Relaxed crystal structures

LaFeSi (P-6m2), relaxed in r2SCAN:
{"group": "P-6m2", "cell": {"a": 4.194, "c": 4.381}, "sites": [["La", "1a", 0, 0, 0], ["Fe", "1d", "1/3", "2/3", 0.5], ["Si", "1f", "2/3", "1/3", 0.5]]}

FeSiAsTe (P1), relaxed in r2SCAN:
{"group": "P1", "cell": {"a": 3.7, "b": 6.201, "c": 8.737, "alpha": 77.63, "beta": 78.27, "gamma": 89.4}, "sites": [["Fe", "1a", 0, 0, 0], ["Fe", "1a", 0.4746, 0.6895, 0.0391], ["Si", "1a", 0.3147, 0.4627, 0.312], ["Si", "1a", 0.8383, 0.9321, 0.2846], ["As", "1a", 0.2796, 0.0778, 0.4044], ["As", "1a", 0.7464, 0.5712, 0.4544], ["Te", "1a", 0.0092, 0.4463, 0.9652], ["Te", "1a", 0.6028, 0.0143, 0.7908]]}

GaSiAsTe (P3m1), no spin, relaxed in r2SCAN:
{"group": "P3m1", "cell": {"a": 3.873, "c": 8.516}, "sites": [["Ga", "1a", 0, 0, 0], ["Si", "1a", 0, 0, 0.2793], ["As", "1b", "1/3", "2/3", 0.3994], ["Te", "1c", "2/3", "1/3", 0.8428]]}

SrFeSi (P-6m2), relaxed in r2SCAN:
{"group": "P-6m2", "cell": {"a": 4.16, "c": 4.75}, "sites": [["Sr", "1a", 0, 0, 0], ["Fe", "1d", "1/3", "2/3", 0.5], ["Si", "1f", "2/3", "1/3", 0.5]]}

FeRuSi (Cmcm), relaxed in r2SCAN:
{"group": "Cmcm", "cell": {"a": 3.865, "b": 8.185, "c": 4.721}, "sites": [["Fe", "4a", 0, 0, 0], ["Ru", "4c", 0, 0.2979, 0.25], ["Si", "4c", 0, 0.6131, 0.25]]}

FeRu4Si (P-6m2), relaxed in r2SCAN:
{"group": "P-6m2", "cell": {"a": 2.757, "c": 11.996}, "sites": [["Fe", "1a", 0, 0, 0], ["Ru", "2h", "1/3", "2/3", 0.1669], ["Ru", "2g", 0, 0, 0.346], ["Si", "1d", "1/3", "2/3", 0.5]]}

Mo2FeRu2Si (P-6m2), relaxed in r2SCAN:
{"group": "P-6m2", "cell": {"a": 2.809, "c": 12.299}, "sites": [["Fe", "1a", 0, 0, 0], ["Ru", "2h", "1/3", "2/3", 0.1642], ["Mo", "2g", 0, 0, 0.3337], ["Si", "1d", "1/3", "2/3", 0.5]]}
